Relaxed structures from a DFT study of Se on O's site at the inversion domain boundary of the type IDB* on (10-10) in ZnO (P63mc)

They can include metastable forms and reference structures, such as a clean host or a free molecule. Learned potentials proposed many of the starting structures, and made any amorphous part.

A guest at one site (O143SeZn144), relaxed in r2SCAN:
288
Lattice="9.7068 0 0 0 10.4233 0 0 0 33.7427" pbc="T T T"
O 3.28 3.219 0.749
O 9.662 3.219 0.749
O 3.274 8.433 0.836
O 9.668 8.433 0.836
Zn 3.285 10.398 0.826
Zn 9.657 10.398 0.826
O 6.471 3.211 0.858
Zn 0.021 5.2 0.863
Zn 3.214 5.2 0.863
Zn 6.471 5.185 0.873
O 6.471 8.431 0.859
Zn 6.471 10.412 0.86
Zn 1.617 2.465 1.457
O 1.617 0.515 1.732
O 1.617 5.955 1.736
O 4.859 0.633 1.801
O 8.083 0.633 1.801
Zn 4.84 2.618 1.804
Zn 8.102 2.618 1.804
O 4.844 5.8 1.808
O 8.098 5.8 1.808
Zn 4.861 7.776 1.793
Zn 8.08 7.776 1.793
Zn 1.617 7.93 1.757
O 4.885 8.432 3.649
O 8.057 8.432 3.649
Zn 1.617 0.067 3.672
O 4.913 3.226 3.682
O 8.029 3.226 3.682
Se 1.617 3.26 3.655
Zn 4.834 5.207 3.694
Zn 8.108 5.207 3.694
Zn 1.617 5.612 3.673
O 1.617 8.472 3.668
Zn 4.891 10.396 3.652
Zn 8.05 10.396 3.652
O 6.471 0.613 4.638
Zn 6.471 2.585 4.65
O 6.471 5.811 4.621
O 3.285 5.96 4.647
O 9.657 5.96 4.647
Zn 6.471 7.778 4.611
Zn 3.264 7.932 4.627
Zn 9.678 7.932 4.627
O 3.285 0.51 4.658
O 9.656 0.51 4.658
Zn 3.488 2.459 4.784
Zn 9.454 2.459 4.784
O 6.471 3.221 6.519
Zn 3.246 5.212 6.473
Zn 6.471 5.206 6.499
Zn 9.696 5.212 6.473
O 3.236 8.437 6.529
O 6.471 8.427 6.481
O 9.706 8.437 6.529
Zn 6.471 10.407 6.514
O 3.295 3.228 6.58
O 9.647 3.228 6.58
Zn 3.241 10.403 6.567
Zn 9.701 10.403 6.567
O 1.617 0.625 7.423
O 4.868 0.595 7.448
O 8.074 0.595 7.448
Zn 1.617 2.656 7.403
O 1.617 5.773 7.402
O 4.857 5.798 7.422
O 8.084 5.798 7.422
Zn 1.617 7.798 7.404
Zn 4.863 7.819 7.409
Zn 8.079 7.819 7.409
Zn 4.894 2.631 7.498
Zn 8.047 2.631 7.498
Zn 1.617 0.646 9.393
Zn 4.858 0.605 9.417
Zn 8.084 0.605 9.417
O 4.865 2.634 9.445
O 8.077 2.634 9.445
O 1.618 2.668 9.382
Zn 1.617 5.814 9.374
Zn 4.853 5.833 9.388
Zn 8.088 5.833 9.388
O 1.618 7.843 9.372
O 4.854 7.863 9.378
O 8.087 7.863 9.378
O 0.01 0.017 10.303
O 3.225 0.017 10.303
O 6.471 0.008 10.326
Zn 0.005 3.257 10.304
Zn 3.23 3.257 10.304
Zn 6.471 3.264 10.345
O -0.001 5.235 10.298
O 3.236 5.235 10.298
O 6.471 5.24 10.307
Zn 0.006 8.46 10.28
Zn 3.229 8.46 10.28
Zn 6.471 8.453 10.295
Zn 0.002 0.657 12.173
Zn 3.233 0.657 12.173
Zn 6.471 0.658 12.189
O 0.003 2.631 12.177
O 3.232 2.631 12.177
O 6.471 2.63 12.206
Zn 0.001 5.874 12.167
Zn 3.234 5.874 12.167
Zn 6.471 5.872 12.179
O 0 7.846 12.16
O 3.235 7.846 12.16
O 6.471 7.843 12.173
O 1.617 0.026 13.098
O 4.848 0.026 13.1
O 8.094 0.026 13.1
Zn 1.618 3.263 13.102
Zn 4.844 3.262 13.108
Zn 8.098 3.262 13.108
O 1.618 5.24 13.092
O 4.849 5.239 13.095
O 8.092 5.239 13.095
Zn 1.618 8.472 13.089
Zn 4.85 8.472 13.092
Zn 8.092 8.472 13.092
Zn 1.617 0.657 14.964
Zn 4.851 0.657 14.966
Zn 8.091 0.657 14.966
O 1.617 2.634 14.968
O 4.85 2.633 14.973
O 8.091 2.633 14.973
Zn 1.617 5.87 14.959
Zn 4.852 5.87 14.962
Zn 8.09 5.87 14.962
O 1.617 7.846 14.957
O 4.852 7.846 14.96
O 8.09 7.846 14.96
O 0.001 0.027 15.893
O 3.234 0.027 15.893
O 6.471 0.028 15.89
Zn 0.002 3.265 15.896
Zn 3.233 3.265 15.896
Zn 6.471 3.264 15.893
O 0.001 5.241 15.89
O 3.234 5.241 15.889
O 6.471 5.24 15.888
Zn 0.001 8.475 15.888
Zn 3.234 8.475 15.888
Zn 6.471 8.475 15.887
Zn 0 0.658 17.758
Zn 3.235 0.658 17.758
Zn 6.471 0.658 17.756
O 0 2.635 17.76
O 3.235 2.635 17.76
O 6.471 2.635 17.758
Zn 0 5.871 17.755
Zn 3.235 5.871 17.755
Zn 6.471 5.87 17.754
O 0 7.847 17.754
O 3.235 7.847 17.754
O 6.471 7.847 17.753
O 1.617 0.029 18.685
O 4.853 0.03 18.684
O 8.088 0.03 18.684
Zn 1.617 3.266 18.685
Zn 4.853 3.266 18.683
Zn 8.088 3.266 18.683
O 1.617 5.242 18.684
O 4.853 5.242 18.683
O 8.089 5.242 18.683
Zn 1.617 8.477 18.682
Zn 4.853 8.477 18.681
Zn 8.089 8.477 18.681
O 1.617 2.636 20.549
O 4.853 2.636 20.549
O 8.089 2.636 20.549
O 1.617 7.848 20.548
O 4.853 7.848 20.548
O 8.089 7.848 20.548
Zn 1.617 0.659 20.552
Zn 4.853 0.659 20.551
Zn 8.089 0.659 20.551
Zn 1.617 5.872 20.551
Zn 4.853 5.872 20.55
Zn 8.089 5.872 20.55
O 0 0.032 21.477
O 3.235 0.032 21.477
O 6.471 0.032 21.477
Zn 0 3.271 21.468
Zn 3.235 3.271 21.468
Zn 6.471 3.271 21.467
O 0 5.244 21.476
O 3.235 5.244 21.476
O 6.471 5.244 21.476
Zn 0 8.482 21.469
Zn 3.235 8.482 21.469
Zn 6.471 8.482 21.469
O 0.001 2.631 23.334
O 3.234 2.631 23.334
O 6.471 2.631 23.334
O 0.001 7.844 23.337
O 3.234 7.844 23.337
O 6.471 7.844 23.337
Zn 0 0.652 23.353
Zn 3.234 0.652 23.353
Zn 6.471 0.652 23.353
Zn 0.001 5.866 23.352
Zn 3.234 5.866 23.352
Zn 6.471 5.866 23.351
Zn 1.617 3.234 24.242
Zn 4.852 3.235 24.236
Zn 8.09 3.235 24.236
Zn 1.617 8.443 24.247
Zn 4.852 8.443 24.244
Zn 8.089 8.443 24.244
O 1.617 0.048 24.26
O 4.853 0.047 24.257
O 8.089 0.047 24.257
O 1.617 5.262 24.26
O 4.853 5.262 24.256
O 8.089 5.262 24.256
Zn 1.617 0.006 26.227
Zn 4.851 0.006 26.223
Zn 8.091 0.006 26.223
O 1.617 3.192 26.207
O 4.85 3.192 26.2
O 8.092 3.192 26.2
Zn 1.617 5.22 26.228
Zn 4.852 5.219 26.224
Zn 8.09 5.219 26.224
O 1.617 8.402 26.213
O 4.851 8.402 26.211
O 8.09 8.402 26.211
O 0 0.607 27.134
O 3.235 0.607 27.134
O 6.471 0.607 27.126
Zn 3.236 2.587 27.109
Zn 6.471 2.585 27.094
Zn 9.706 2.587 27.109
O 3.236 5.819 27.135
O 6.471 5.82 27.129
O 9.706 5.819 27.135
Zn 0 7.798 27.121
Zn 3.235 7.798 27.121
Zn 6.471 7.798 27.114
O 3.238 3.209 28.983
O 6.471 3.214 28.962
O 9.703 3.209 28.983
Zn 3.237 5.183 29.006
Zn 6.471 5.185 28.999
Zn 9.704 5.183 29.006
O 0 8.419 28.997
O 3.235 8.419 28.997
O 6.471 8.418 28.99
Zn 3.236 10.391 29.002
Zn 6.471 10.39 28.992
Zn 9.706 10.391 29.002
O 1.617 0.601 29.923
O 4.857 0.603 29.918
O 8.085 0.603 29.918
Zn 1.617 2.578 29.896
Zn 4.865 2.581 29.893
Zn 8.076 2.581 29.893
O 1.617 5.816 29.926
O 4.856 5.817 29.927
O 8.086 5.817 29.927
Zn 1.617 7.793 29.927
Zn 4.855 7.793 29.922
Zn 8.086 7.793 29.922
O 1.617 3.21 31.762
O 4.887 3.22 31.751
O 8.055 3.22 31.751
Zn 1.617 5.19 31.796
Zn 4.862 5.195 31.799
Zn 8.08 5.195 31.799
O 1.617 8.419 31.798
O 4.859 8.421 31.789
O 8.083 8.421 31.789
Zn 1.617 10.395 31.793
Zn 4.864 10.395 31.784
Zn 8.077 10.395 31.784
Zn 3.267 2.586 32.635
Zn 9.674 2.586 32.635
O 3.243 0.609 32.705
O 6.471 0.606 32.732
O 9.699 0.609 32.705
Zn 6.471 2.588 32.736
O 3.238 5.813 32.723
O 6.471 5.821 32.747
O 9.704 5.813 32.723
Zn 3.241 7.787 32.719
Zn 6.471 7.799 32.736
Zn 9.701 7.787 32.719

A guest at one site (O143SeZn144), relaxed in r2SCAN:
288
Lattice="9.7068 0 0 0 10.4233 0 0 0 33.7427" pbc="T T T"
Zn 3.489 10.275 0.698
Zn 9.454 10.275 0.698
O 3.286 3.34 0.835
O 9.658 3.34 0.835
O 3.285 8.322 0.828
O 9.658 8.322 0.828
O 6.472 8.419 0.847
Zn 6.472 10.395 0.829
O 6.472 3.194 0.859
Zn 6.472 5.163 0.865
Zn 3.264 5.315 0.85
Zn 9.679 5.315 0.85
Se 1.618 0.64 1.836
O 4.915 0.609 1.805
O 8.028 0.609 1.805
Zn 4.836 2.589 1.791
Zn 8.108 2.589 1.791
Zn 1.618 2.992 1.812
O 4.885 5.814 1.834
O 8.058 5.814 1.834
O 1.618 5.855 1.816
Zn 4.891 7.777 1.832
Zn 8.053 7.777 1.832
Zn 1.618 7.873 1.815
Zn 4.84 0.002 3.683
Zn 8.103 0.002 3.683
O 4.844 3.183 3.676
O 8.099 3.183 3.676
O 1.618 3.337 3.749
Zn 4.862 5.16 3.692
Zn 8.081 5.16 3.692
Zn 1.618 5.313 3.729
O 4.859 8.439 3.682
O 8.084 8.44 3.682
O 1.618 8.323 3.754
Zn 1.618 10.274 4.037
O 6.472 0.595 4.625
Zn 0.021 2.58 4.617
Zn 3.215 2.58 4.617
Zn 6.472 2.565 4.606
O 3.275 5.814 4.649
O 6.472 5.813 4.625
O 9.669 5.814 4.649
Zn 3.286 7.776 4.65
Zn 6.472 7.791 4.614
Zn 9.657 7.776 4.65
O 3.282 0.603 4.739
O 9.661 0.603 4.739
O 3.239 3.204 6.502
O 6.472 3.211 6.477
O 9.704 3.204 6.502
Zn 3.241 5.179 6.521
Zn 6.472 5.191 6.501
Zn 9.702 5.179 6.521
O 3.244 8.424 6.514
O 6.472 8.42 6.485
O 9.699 8.424 6.514
Zn 6.472 10.404 6.498
Zn 3.267 10.402 6.605
Zn 9.676 10.402 6.605
Zn 1.618 2.61 7.41
Zn 4.863 2.613 7.408
Zn 8.081 2.613 7.408
O 1.618 5.792 7.418
O 4.86 5.791 7.427
O 8.083 5.791 7.427
Zn 1.618 7.818 7.405
Zn 4.866 7.816 7.414
Zn 8.077 7.816 7.414
O 1.618 0.578 7.455
O 4.889 0.587 7.464
O 8.054 0.587 7.464
Zn 1.618 0.64 9.42
Zn 4.865 0.643 9.423
Zn 8.078 0.643 9.423
O 1.618 2.664 9.38
O 4.856 2.669 9.379
O 8.087 2.669 9.379
Zn 1.618 5.841 9.387
Zn 4.856 5.837 9.393
Zn 8.087 5.837 9.393
O 1.618 7.87 9.374
O 4.857 7.867 9.379
O 8.086 7.867 9.379
O 3.24 0.031 10.311
O 6.471 0.027 10.332
O 9.703 0.031 10.311
Zn -0.001 3.267 10.286
Zn 3.236 3.267 10.286
Zn 6.471 3.268 10.292
O 0.001 5.246 10.3
O 3.235 5.246 10.3
O 6.471 5.246 10.308
Zn -0.001 8.474 10.281
Zn 3.236 8.474 10.281
Zn 6.471 8.473 10.291
Zn -0.001 0.671 12.178
Zn 3.237 0.671 12.178
Zn 6.471 0.673 12.193
O 0 2.645 12.162
O 3.236 2.645 12.162
O 6.471 2.646 12.168
Zn 0.001 5.884 12.168
Zn 3.235 5.884 12.168
Zn 6.471 5.883 12.175
O 0 7.857 12.159
O 3.236 7.857 12.159
O 6.471 7.855 12.168
O 1.618 0.037 13.096
O 4.851 0.036 13.103
O 8.092 0.036 13.103
Zn 1.618 3.273 13.088
Zn 4.852 3.273 13.091
Zn 8.091 3.273 13.091
O 1.618 5.25 13.091
O 4.851 5.25 13.093
O 8.091 5.25 13.093
Zn 1.618 8.483 13.086
Zn 4.852 8.483 13.09
Zn 8.091 8.483 13.09
Zn 1.618 0.667 14.961
Zn 4.852 0.668 14.966
Zn 8.09 0.668 14.966
O 1.618 2.644 14.956
O 4.853 2.644 14.958
O 8.089 2.644 14.958
Zn 1.618 5.879 14.957
Zn 4.853 5.879 14.959
Zn 8.09 5.879 14.959
O 1.618 7.855 14.954
O 4.853 7.854 14.957
O 8.09 7.854 14.957
O 0.002 0.036 15.889
O 3.234 0.036 15.889
O 6.471 0.036 15.889
Zn 0.001 3.272 15.885
Zn 3.235 3.272 15.885
Zn 6.471 3.273 15.886
O 0.001 5.249 15.886
O 3.235 5.249 15.886
O 6.471 5.249 15.886
Zn 0.001 8.483 15.884
Zn 3.235 8.483 15.884
Zn 6.471 8.483 15.884
O 0 7.853 17.75
O 3.236 7.853 17.75
Zn 0 0.666 17.753
Zn 3.235 0.666 17.753
Zn 6.471 0.666 17.754
O 0 2.642 17.751
O 3.236 2.642 17.751
O 6.471 2.642 17.752
Zn 0 5.877 17.752
Zn 3.236 5.877 17.752
Zn 6.471 5.877 17.752
O 6.471 7.853 17.75
O 1.618 0.035 18.679
O 4.853 0.035 18.679
O 8.089 0.035 18.679
Zn 1.618 3.272 18.678
Zn 4.853 3.272 18.679
Zn 8.089 3.272 18.679
O 1.618 5.247 18.68
O 4.853 5.247 18.68
O 8.089 5.247 18.68
Zn 1.618 8.482 18.676
Zn 4.853 8.482 18.677
Zn 8.089 8.482 18.677
Zn 1.618 0.664 20.544
Zn 4.854 0.663 20.546
Zn 8.089 0.663 20.546
O 1.618 2.641 20.544
O 4.854 2.641 20.545
O 8.089 2.641 20.545
Zn 1.618 5.875 20.547
Zn 4.854 5.875 20.548
Zn 8.089 5.875 20.548
O 1.618 7.851 20.542
O 4.853 7.851 20.543
O 8.089 7.851 20.543
O 0.001 0.034 21.468
O 3.235 0.034 21.468
O 6.471 0.035 21.47
Zn 0 3.274 21.466
Zn 3.235 3.274 21.466
Zn 6.471 3.273 21.467
O 0 5.246 21.473
O 3.235 5.246 21.473
O 6.471 5.246 21.473
Zn 0 8.485 21.463
Zn 3.235 8.485 21.463
Zn 6.471 8.485 21.463
Zn 0.002 0.656 23.342
Zn 3.234 0.656 23.342
Zn 6.471 0.655 23.345
O 0.001 2.634 23.334
O 3.234 2.634 23.334
O 6.471 2.634 23.336
Zn 0.001 5.864 23.349
Zn 3.235 5.864 23.349
Zn 6.471 5.864 23.35
O 0.002 7.843 23.329
O 3.234 7.843 23.329
O 6.471 7.843 23.331
O 1.618 0.047 24.248
O 4.851 0.046 24.242
O 8.092 0.047 24.242
Zn 1.618 3.234 24.245
Zn 4.852 3.233 24.242
Zn 8.09 3.233 24.242
Zn 1.618 8.443 24.238
Zn 4.852 8.443 24.234
Zn 8.09 8.443 24.234
O 1.618 5.262 24.259
O 4.853 5.261 24.256
O 8.09 5.261 24.256
Zn 1.618 0.01 26.213
Zn 4.845 0.011 26.206
Zn 8.098 0.011 26.206
O 1.618 3.194 26.211
O 4.849 3.194 26.209
O 8.094 3.194 26.209
Zn 1.618 5.221 26.226
Zn 4.85 5.22 26.223
Zn 8.093 5.22 26.223
O 1.618 8.404 26.205
O 4.85 8.405 26.201
O 8.093 8.405 26.201
O 0.003 0.61 27.121
O 3.233 0.61 27.121
O 6.471 0.614 27.09
Zn 0.002 2.59 27.122
Zn 3.234 2.59 27.122
Zn 6.472 2.591 27.109
O 0.001 5.821 27.136
O 3.236 5.821 27.136
O 6.471 5.819 27.125
Zn 0.001 7.8 27.112
Zn 3.235 7.8 27.112
Zn 6.472 7.796 27.096
Zn 6.472 10.386 28.943
O 0.006 3.208 28.999
O 3.231 3.208 28.999
O 6.472 3.208 28.986
Zn 0.003 5.181 29.004
Zn 3.234 5.181 29.004
Zn 6.472 5.179 28.993
O 0 8.417 28.99
O 3.236 8.417 28.99
O 6.472 8.414 28.974
Zn 0.009 10.391 28.988
Zn 3.228 10.391 28.988
O 1.618 0.6 29.92
O 4.866 0.608 29.866
O 8.078 0.608 29.866
Zn 1.618 2.577 29.936
Zn 4.855 2.585 29.919
Zn 8.088 2.585 29.919
O 1.618 5.814 29.931
O 4.857 5.807 29.924
O 8.086 5.807 29.924
Zn 1.618 7.793 29.92
Zn 4.859 7.782 29.904
Zn 8.084 7.782 29.904
Zn 4.894 10.39 31.71
Zn 8.049 10.39 31.71
O 1.618 3.183 31.813
O 4.858 3.199 31.789
O 8.085 3.199 31.789
Zn 1.618 5.158 31.793
Zn 4.862 5.172 31.791
Zn 8.081 5.172 31.791
O 1.618 8.441 31.785
O 4.869 8.416 31.772
O 8.074 8.416 31.772
Zn 1.618 10.422 31.802
O 3.295 0.605 32.645
O 9.648 0.605 32.645
O 6.472 0.596 32.705
Zn 6.472 2.579 32.732
O -0.001 5.815 32.695
O 3.237 5.815 32.695
O 6.472 5.803 32.741
Zn 3.239 7.779 32.674
Zn 6.472 7.778 32.727
Zn 9.704 7.78 32.674
Zn 3.246 2.587 32.759
Zn 9.697 2.587 32.759

A guest at one site (O143SeZn144), relaxed in r2SCAN:
288
Lattice="9.7068 0 0 0 10.4233 0 0 0 33.7427" pbc="T T T"
Se 0 3.252 0.849
O 3.267 8.425 0.849
O 6.44 8.425 0.849
Zn 3.273 10.388 0.848
Zn 6.434 10.388 0.848
Zn 0 0.059 0.868
O 3.297 3.219 0.878
O 6.41 3.219 0.878
Zn 3.218 5.2 0.891
Zn 6.489 5.2 0.891
Zn 0 5.604 0.871
O 0 8.465 0.868
O 4.853 0.606 1.835
O 4.853 5.804 1.824
O 1.668 5.951 1.848
O 8.039 5.951 1.848
Zn 4.853 7.773 1.817
Zn 1.646 7.925 1.833
Zn 8.061 7.925 1.833
O 1.667 0.508 1.855
O 8.039 0.508 1.855
Zn 4.853 2.582 1.854
Zn 1.871 2.46 1.985
Zn 7.836 2.46 1.985
O 4.853 3.207 3.721
Zn 1.628 5.198 3.667
Zn 4.853 5.19 3.694
Zn 8.078 5.198 3.667
O 1.619 8.426 3.731
O 4.853 8.414 3.684
O 8.088 8.426 3.731
Zn 4.853 10.39 3.7
O 1.678 3.215 3.781
O 8.029 3.215 3.781
Zn 1.621 10.391 3.754
Zn 8.085 10.391 3.754
O 0 0.628 4.64
Zn 0 2.606 4.616
O 0 5.793 4.61
O 3.24 5.81 4.635
O 6.467 5.81 4.635
Zn 0 7.765 4.626
Zn 3.244 7.779 4.628
Zn 6.462 7.779 4.628
O 3.251 0.602 4.654
O 6.456 0.602 4.654
Zn 3.276 2.573 4.711
Zn 6.431 2.573 4.711
O 0 3.216 6.501
Zn 0 5.194 6.495
Zn 3.236 5.204 6.513
Zn 6.471 5.204 6.513
O 0 8.431 6.49
O 3.239 8.424 6.497
O 6.467 8.424 6.497
Zn 0 10.411 6.514
Zn 3.242 10.401 6.532
Zn 6.465 10.401 6.532
O 3.246 3.225 6.556
O 6.46 3.225 6.556
O 1.618 0.588 7.424
O 4.853 0.586 7.444
O 8.089 0.588 7.424
Zn 1.608 2.618 7.419
Zn 8.098 2.618 7.419
O 1.612 5.803 7.413
O 4.853 5.803 7.426
O 8.095 5.803 7.413
Zn 1.615 7.829 7.402
Zn 4.853 7.826 7.414
Zn 8.091 7.829 7.402
Zn 4.853 2.618 7.466
Zn 1.617 0.624 9.393
Zn 4.853 0.615 9.412
Zn 8.089 0.624 9.393
O 4.853 2.642 9.42
O 1.615 2.651 9.386
O 8.091 2.651 9.386
Zn 1.616 5.838 9.38
Zn 4.853 5.837 9.392
Zn 8.091 5.838 9.38
O 1.617 7.866 9.369
O 4.853 7.867 9.38
O 8.09 7.866 9.369
O 0 0.024 10.3
O 3.229 0.02 10.306
O 6.477 0.02 10.306
Zn 0 3.26 10.291
Zn 3.227 3.26 10.297
Zn 6.479 3.26 10.297
O 0 5.239 10.294
O 3.232 5.239 10.295
O 6.475 5.239 10.295
Zn 0 8.468 10.279
Zn 3.232 8.465 10.284
Zn 6.475 8.465 10.284
Zn 0 0.664 12.167
Zn 3.233 0.665 12.172
Zn 6.473 0.665 12.172
O 0 2.638 12.165
O 3.232 2.638 12.17
O 6.474 2.638 12.17
Zn 0 5.877 12.163
Zn 3.234 5.876 12.165
Zn 6.472 5.876 12.165
O 3.234 7.849 12.16
O 6.472 7.849 12.16
O 0 7.85 12.156
O 1.616 0.031 13.091
O 4.853 0.031 13.09
O 8.091 0.031 13.092
Zn 1.615 3.267 13.092
Zn 4.853 3.266 13.089
Zn 8.091 3.267 13.092
O 1.616 5.244 13.087
O 4.853 5.243 13.086
O 8.09 5.244 13.087
Zn 1.616 8.478 13.085
Zn 4.853 8.477 13.084
Zn 8.09 8.478 13.085
Zn 1.617 0.662 14.957
Zn 4.853 0.662 14.956
Zn 8.089 0.662 14.957
O 1.617 2.638 14.957
O 4.853 2.638 14.955
O 8.089 2.638 14.957
Zn 1.617 5.875 14.954
Zn 4.853 5.874 14.952
Zn 8.089 5.875 14.954
O 1.617 7.851 14.952
O 4.853 7.85 14.952
O 8.089 7.851 14.952
O 0 0.032 15.884
O 3.235 0.033 15.883
O 6.471 0.033 15.883
Zn 0 3.269 15.883
Zn 3.236 3.268 15.881
Zn 6.471 3.268 15.881
O 0 5.245 15.881
O 3.235 5.245 15.88
O 6.471 5.245 15.88
Zn 0 8.48 15.881
Zn 3.235 8.479 15.88
Zn 6.471 8.479 15.88
Zn 0 0.663 17.749
Zn 3.235 0.663 17.748
Zn 6.471 0.663 17.748
O 0 2.639 17.747
O 3.235 2.639 17.747
O 6.471 2.639 17.747
Zn 0 5.875 17.747
Zn 3.235 5.875 17.747
Zn 6.471 5.875 17.747
O 0 7.851 17.746
O 3.235 7.851 17.746
O 6.471 7.851 17.746
O 1.618 0.034 18.676
O 4.853 0.034 18.676
O 8.089 0.034 18.676
Zn 1.617 3.27 18.672
Zn 4.853 3.27 18.671
Zn 8.089 3.27 18.672
O 1.617 5.246 18.675
O 4.853 5.246 18.674
O 8.089 5.246 18.675
Zn 1.617 8.481 18.673
Zn 4.853 8.481 18.673
Zn 8.089 8.481 18.673
Zn 1.617 0.663 20.543
Zn 4.853 0.663 20.543
Zn 8.09 0.663 20.543
O 1.616 2.64 20.537
O 4.853 2.64 20.536
O 8.09 2.64 20.537
Zn 1.616 5.875 20.542
Zn 4.853 5.875 20.542
Zn 8.09 5.875 20.542
O 1.617 7.852 20.54
O 4.853 7.852 20.54
O 8.09 7.852 20.54
O 0 0.035 21.471
O 3.235 0.035 21.468
O 6.471 0.035 21.468
Zn 0 3.274 21.459
Zn 3.234 3.274 21.453
Zn 6.472 3.274 21.453
O 0 5.247 21.47
O 3.235 5.247 21.467
O 6.472 5.247 21.467
Zn 0 8.486 21.463
Zn 3.235 8.486 21.46
Zn 6.472 8.486 21.46
Zn 0 0.655 23.348
Zn 3.234 0.654 23.344
Zn 6.472 0.654 23.344
O 0 2.634 23.326
O 3.232 2.633 23.319
O 6.474 2.633 23.319
Zn 0 5.868 23.347
Zn 3.233 5.869 23.342
Zn 6.473 5.869 23.342
O 0 7.847 23.331
O 3.233 7.847 23.328
O 6.473 7.847 23.328
O 4.853 0.048 24.246
Zn 1.618 3.238 24.228
Zn 4.853 3.242 24.212
Zn 8.088 3.238 24.228
O 4.853 5.269 24.245
Zn 1.617 8.444 24.24
Zn 4.853 8.442 24.233
Zn 8.089 8.444 24.24
O 1.618 0.049 24.254
O 8.089 0.049 24.254
O 1.618 5.265 24.253
O 8.088 5.265 24.253
Zn 1.618 0.004 26.221
Zn 4.853 0.002 26.211
Zn 8.088 0.004 26.221
O 1.621 3.19 26.193
O 4.853 3.192 26.172
O 8.086 3.19 26.193
Zn 1.619 5.218 26.222
Zn 4.853 5.218 26.213
Zn 8.087 5.218 26.222
O 1.617 8.401 26.208
O 4.853 8.4 26.2
O 8.089 8.401 26.208
O 0 0.603 27.128
O 3.239 0.605 27.123
O 6.467 0.605 27.123
Zn 0 2.582 27.086
Zn 3.247 2.584 27.083
Zn 6.46 2.584 27.083
O 0 5.817 27.128
O 3.239 5.818 27.129
O 6.468 5.818 27.129
Zn 0 7.796 27.117
Zn 3.238 7.796 27.111
Zn 6.469 7.796 27.111
O 3.269 3.214 28.949
O 6.437 3.214 28.949
O 0 3.205 28.96
Zn 0 5.181 29
Zn 3.244 5.186 29.003
Zn 6.462 5.186 29.003
O 0 8.414 28.997
O 3.241 8.414 28.988
O 6.465 8.414 28.988
Zn 0 10.386 28.998
Zn 3.247 10.386 28.989
Zn 6.46 10.386 28.989
Zn 1.65 2.581 29.83
Zn 8.057 2.581 29.83
O 1.625 0.604 29.904
O 4.853 0.601 29.931
O 8.081 0.604 29.904
Zn 4.853 2.583 29.932
O 1.62 5.808 29.921
O 4.853 5.816 29.946
O 8.086 5.808 29.921
Zn 1.623 7.781 29.916
Zn 4.853 7.794 29.933
Zn 8.083 7.781 29.915
O 1.663 3.213 31.688
O 8.044 3.213 31.688
O 4.853 3.204 31.798
Zn 1.597 5.193 31.805
Zn 4.853 5.178 31.815
Zn 8.11 5.193 31.805
O 1.657 8.426 31.777
O 4.853 8.425 31.801
O 8.05 8.426 31.777
Zn 1.668 10.39 31.768
Zn 4.853 10.405 31.803
Zn 8.039 10.39 31.768
Zn 0 2.459 32.394
O 0 0.509 32.672
O 3.241 0.626 32.742
O 6.465 0.626 32.742
Zn 3.223 2.611 32.744
Zn 6.484 2.611 32.744
O 3.226 5.794 32.749
O 6.48 5.794 32.749
O 0 5.948 32.678
Zn 3.244 7.77 32.736
Zn 6.463 7.77 32.736
Zn 0 7.924 32.699
